Relaxed structures: Fm-3m Pt(100) on Fd-3m Ge(100)

2 cells of Pt(100) on 1 of Ge(100), with [010] along [011]; the film is strained by +1.7% and +1.7% in the plane and −2.8% along its normal. The learned potential PET-MAD placed the film on the substrate, for up to three pairs of terminations. DFT then relaxed up to 6 Å on each side of the interface, with the rest of the substrate held and the rest of the film rigid, and the same atoms of each slab alone.

The interface (Ge16H2Pt12), relaxed in r2SCAN+rVV10:
30
Lattice="4.0008 0 0 0 4.0008 0 0 0 48" pbc="T T F"
H 1.194 2.016 7.365
H 2.812 2.007 7.37
Ge 0.005 2.009 8.309
Ge 0.003 0.008 9.687
Ge 2.004 0.005 11.096
Ge 2.001 2.005 12.517
Ge 0 2 13.934
Ge 0 0 15.348
Ge 2 0 16.763
Ge 2 2 18.177
Ge 0 2 19.592
Ge 0 0 21.006
Ge 2 0 22.421
Ge 2 2 23.835
Ge 0 2 25.263
Ge 4 4 26.678
Ge 1.999 3.996 28.09
Ge 1.998 1.995 29.549
Pt 3.998 1.993 31.028
Pt 1.997 3.994 31.121
Pt 1.997 1.993 33.05
Pt 3.997 3.993 33.064
Pt 1.996 3.993 34.939
Pt 3.997 1.993 34.974
Pt 1.996 1.993 36.823
Pt 3.997 3.993 36.823
Pt 3.998 1.992 38.73
Pt 1.998 3.993 38.73
Pt 1.998 1.993 40.59
Pt 3.998 3.994 40.59

The strained slab of Fm-3m Pt(100) alone (Pt12), relaxed in r2SCAN+rVV10:
12
Lattice="4.0008 0 0 0 4.0008 0 0 0 23.04" pbc="T T F"
Pt 3.992 1.991 6.859
Pt 1.991 3.991 6.859
Pt 1.991 1.991 8.696
Pt 3.991 3.991 8.696
Pt 3.991 1.991 10.576
Pt 1.991 3.991 10.576
Pt 1.991 1.991 12.472
Pt 3.991 3.991 12.472
Pt 3.993 1.99 14.379
Pt 1.992 3.991 14.379
Pt 1.992 1.991 16.239
Pt 3.993 3.992 16.239
